Relaxed structures from a DFT study of SiH2I2 adsorbed on amorphous SiO2 with 4.1 OH per nm²

They can include metastable forms and reference structures, such as a clean host or a free molecule. Learned potentials proposed many of the starting structures, and made any amorphous part.

A slab (H14I2O60Si30), relaxed in r2SCAN+rVV10 with the first 34 atoms held:
106
Lattice="12.0481 0 0 -0.1842 12.0409 0 0 0 32" pbc="T T F"
H 6.495 8.504 5
H 1.397 2.37 5.221
H 5.891 4.253 5.189
H 11.44 11.547 5.236
O 0.269 11.591 5.618
O 0.771 2.226 5.933
O 8.161 3.645 6.092
H 10.633 4.226 6.212
Si 6.606 3.958 6.436
Si 6.571 8.685 6.449
Si 0.771 0.764 6.654
O 7.192 10.182 6.744
H 2.94 4.14 6.884
Si 9.444 3.98 7.027
O 5.941 2.668 7.147
O 7.549 7.546 7.092
O 5.076 8.57 7.086
O 2.237 0.405 7.21
O 6.488 5.182 7.481
O 9.145 0.083 7.704
O 11.695 0.874 7.784
O 9.067 5.368 7.81
O 3.884 10.753 7.875
O 9.703 2.679 7.951
Si 7.654 6.183 7.968
Si 7.948 10.878 8
Si 3.326 0.06 8.346
Si 10.2 1.178 8.301
Si 4.285 9.267 8.312
O 8.806 9.659 8.647
O 2.967 8.441 8.835
O 6.863 11.426 9.101
O 5.329 9.28 9.562
O 2.308 11.819 9.685
Si 3.022 4.298 8.331
O 3.026 5.895 8.458
O 4.471 1.164 8.661
Si 5.369 2.513 8.67
O 4.39 3.747 8.989
O 1.815 3.604 9.163
O 7.317 6.416 9.535
Si 2.853 7.019 9.573
O 6.53 2.617 9.814
O 10.355 1.094 9.902
Si 9.198 9.466 10.213
O 1.41 6.772 10.276
O 11.731 3.28 10.543
O 10.689 9.98 10.486
O 4.131 7.035 10.584
Si 1.297 3.316 10.672
O 8.999 7.953 10.71
Si 7.114 11.491 10.704
O 9.048 3.183 10.763
Si 10.456 2.364 10.912
Si 4.962 8.405 10.913
O 7.976 0.86 11.038
Si 7.62 2.434 11.007
Si 7.653 7.078 10.964
Si 2.004 0.282 11.138
O 8.179 10.355 11.099
O 1.946 1.917 11.22
O 0.328 11.786 11.364
O 6.407 7.995 11.491
O 1.684 4.57 11.662
O 5.87 11.333 11.728
Si 1.179 6.125 11.751
Si 11.425 10.569 11.798
O 3.98 9.268 11.857
O 7.934 6.045 12.169
O 2.761 11.631 12.268
O 10.728 1.834 12.404
O 11.715 6.153 12.354
O 0.241 9.322 12.355
O 7.162 2.762 12.524
O 1.966 7.188 12.709
O 10.342 11.208 12.842
Si 3.375 10.289 12.959
Si 1.178 8.467 13.368
Si 5.962 11.293 13.379
Si 10.337 0.675 13.465
H 8.031 10.442 13.555
H 3.222 2.129 13.723
Si 8.239 6.471 13.723
O 9.7 7.205 13.734
O 8.79 0.954 13.838
Si 11.193 6.628 13.84
O 6.256 0.747 13.948
Si 7.428 1.86 13.877
O 2.293 9.507 13.885
O 7.134 10.272 13.866
O 4.574 10.711 13.939
H 7.045 8.361 14.129
I 4.508 5.07 14.25
O 7.106 7.417 14.348
O 0.155 7.775 14.423
O 8.358 5.129 14.636
O 11.329 0.702 14.733
Si 3.609 2.92 14.906
O 11.097 5.356 14.851
H 9.263 4.973 14.955
H 11.621 1.531 15.121
H 7.553 3.717 15.064
H 11.896 4.883 15.126
O 7.331 2.771 15.184
H 4.532 2.223 15.815
I 1.538 3.231 16.251

A slab (H14I2O60Si30), relaxed in r2SCAN+rVV10 with the first 34 atoms held:
106
Lattice="12.0481 0 0 -0.1842 12.0409 0 0 0 32" pbc="T T F"
H 6.495 8.504 5
H 1.397 2.37 5.221
H 5.891 4.253 5.189
H 11.44 11.547 5.236
O 0.269 11.591 5.618
O 0.771 2.226 5.933
O 8.161 3.645 6.092
H 10.633 4.226 6.212
Si 6.606 3.958 6.436
Si 6.571 8.685 6.449
Si 0.771 0.764 6.654
O 7.192 10.182 6.744
H 2.94 4.14 6.884
Si 9.444 3.98 7.027
O 5.941 2.668 7.147
O 7.549 7.546 7.092
O 5.076 8.57 7.086
O 2.237 0.405 7.21
O 6.488 5.182 7.481
O 9.145 0.083 7.704
O 11.695 0.874 7.784
O 9.067 5.368 7.81
O 3.884 10.753 7.875
O 9.703 2.679 7.951
Si 7.654 6.183 7.968
Si 7.948 10.878 8
Si 3.326 0.06 8.346
Si 10.2 1.178 8.301
Si 4.285 9.267 8.312
O 8.806 9.659 8.647
O 2.967 8.441 8.835
O 6.863 11.426 9.101
O 5.329 9.28 9.562
O 2.308 11.819 9.685
Si 3.01 4.291 8.329
O 2.998 5.886 8.469
O 4.472 1.164 8.66
Si 5.365 2.516 8.67
O 4.38 3.747 8.988
O 1.798 3.577 9.137
O 7.317 6.421 9.534
Si 2.842 7.023 9.573
O 6.524 2.628 9.816
O 10.35 1.095 9.902
Si 9.196 9.471 10.214
O 1.393 6.811 10.274
O 10.683 9.993 10.492
O 11.724 3.279 10.55
O 4.127 7.028 10.579
Si 1.293 3.31 10.656
O 8.996 7.958 10.717
Si 7.106 11.488 10.706
O 9.04 3.178 10.787
Si 10.451 2.361 10.918
Si 4.956 8.401 10.911
O 7.964 0.86 11.03
Si 7.606 2.432 11.015
Si 7.651 7.079 10.965
Si 2.011 0.285 11.14
O 8.18 10.36 11.105
O 1.948 1.918 11.208
O 0.336 11.782 11.368
O 6.401 7.99 11.494
O 1.695 4.587 11.606
Si 1.166 6.128 11.732
O 5.867 11.32 11.732
O 3.963 9.259 11.848
Si 11.439 10.563 11.801
O 7.936 6.034 12.158
O 11.706 6.143 12.343
O 0.247 9.302 12.334
O 2.768 11.63 12.267
O 10.732 1.819 12.405
O 7.13 2.742 12.533
O 1.962 7.162 12.716
O 10.385 11.202 12.882
Si 3.365 10.28 12.955
H 4.019 5.094 13.324
Si 1.175 8.449 13.363
Si 5.952 11.263 13.384
Si 10.317 0.68 13.465
H 7.998 10.361 13.478
Si 8.243 6.42 13.72
O 9.692 7.175 13.749
O 8.756 0.901 13.796
Si 11.192 6.606 13.837
Si 7.402 1.825 13.877
O 2.273 9.507 13.878
O 7.121 10.232 13.86
O 4.567 10.673 13.941
O 6.236 0.712 13.965
H 6.978 8.253 14.15
O 7.089 7.318 14.377
O 0.133 7.774 14.41
O 8.391 5.059 14.599
Si 3.888 4.696 14.739
O 11.267 0.936 14.753
O 11.121 5.327 14.841
I 1.989 3.125 14.897
H 9.306 4.905 14.897
H 11.896 4.757 14.955
H 7.617 3.662 15.071
O 7.354 2.727 15.192
H 5.071 3.976 15.243
H 11.173 0.374 15.524
I 3.504 6.673 16.1

A slab (H14I2O60Si30), relaxed in r2SCAN+rVV10 with the first 34 atoms held:
106
Lattice="12.0481 0 0 -0.1842 12.0409 0 0 0 32" pbc="T T F"
H 6.495 8.504 5
H 1.397 2.37 5.221
H 5.891 4.253 5.189
H 11.44 11.547 5.236
O 0.269 11.591 5.618
O 0.771 2.226 5.933
O 8.161 3.645 6.092
H 10.633 4.226 6.212
Si 6.606 3.958 6.436
Si 6.571 8.685 6.449
Si 0.771 0.764 6.654
O 7.192 10.182 6.744
H 2.94 4.14 6.884
Si 9.444 3.98 7.027
O 5.941 2.668 7.147
O 7.549 7.546 7.092
O 5.076 8.57 7.086
O 2.237 0.405 7.21
O 6.488 5.182 7.481
O 9.145 0.083 7.704
O 11.695 0.874 7.784
O 9.067 5.368 7.81
O 3.884 10.753 7.875
O 9.703 2.679 7.951
Si 7.654 6.183 7.968
Si 7.948 10.878 8
Si 3.326 0.06 8.346
Si 10.2 1.178 8.301
Si 4.285 9.267 8.312
O 8.806 9.659 8.647
O 2.967 8.441 8.835
O 6.863 11.426 9.101
O 5.329 9.28 9.562
O 2.308 11.819 9.685
Si 3.01 4.291 8.329
O 2.997 5.886 8.47
O 4.472 1.164 8.66
Si 5.365 2.516 8.67
O 4.38 3.747 8.988
O 1.798 3.576 9.137
O 7.317 6.421 9.534
Si 2.842 7.023 9.574
O 6.525 2.627 9.816
O 10.35 1.095 9.902
Si 9.196 9.47 10.215
O 1.393 6.812 10.275
O 11.724 3.279 10.55
O 10.683 9.993 10.493
O 4.127 7.028 10.579
Si 1.293 3.31 10.656
O 8.996 7.958 10.717
Si 7.106 11.488 10.706
O 9.04 3.177 10.787
Si 10.451 2.361 10.917
Si 4.956 8.401 10.911
O 7.964 0.86 11.031
Si 7.606 2.431 11.015
Si 7.651 7.079 10.964
Si 2.011 0.285 11.14
O 8.179 10.36 11.105
O 1.948 1.919 11.209
O 0.336 11.782 11.368
O 6.401 7.99 11.494
O 1.695 4.587 11.606
Si 1.166 6.128 11.733
O 5.866 11.32 11.731
O 3.963 9.259 11.848
Si 11.438 10.563 11.801
O 7.936 6.034 12.158
O 11.707 6.142 12.345
O 0.247 9.302 12.334
O 2.768 11.63 12.267
O 10.733 1.819 12.404
O 7.13 2.742 12.532
O 1.962 7.162 12.717
O 10.385 11.202 12.881
Si 3.366 10.28 12.955
H 4.026 5.112 13.332
Si 1.175 8.45 13.364
Si 5.952 11.263 13.384
Si 10.318 0.681 13.465
H 7.997 10.359 13.474
Si 8.244 6.419 13.72
O 9.692 7.176 13.749
O 8.757 0.904 13.797
Si 11.191 6.607 13.838
Si 7.402 1.825 13.877
O 2.273 9.507 13.878
O 7.121 10.232 13.858
O 4.567 10.673 13.941
O 6.237 0.712 13.964
H 6.977 8.25 14.152
O 7.089 7.315 14.379
O 0.133 7.776 14.411
O 8.394 5.057 14.598
Si 3.892 4.712 14.747
O 11.269 0.937 14.752
O 11.119 5.33 14.844
I 1.995 3.138 14.901
H 9.308 4.905 14.898
H 11.896 4.763 14.964
H 7.617 3.663 15.071
O 7.351 2.728 15.191
H 5.074 3.99 15.253
H 11.172 0.378 15.524
I 3.505 6.687 16.109
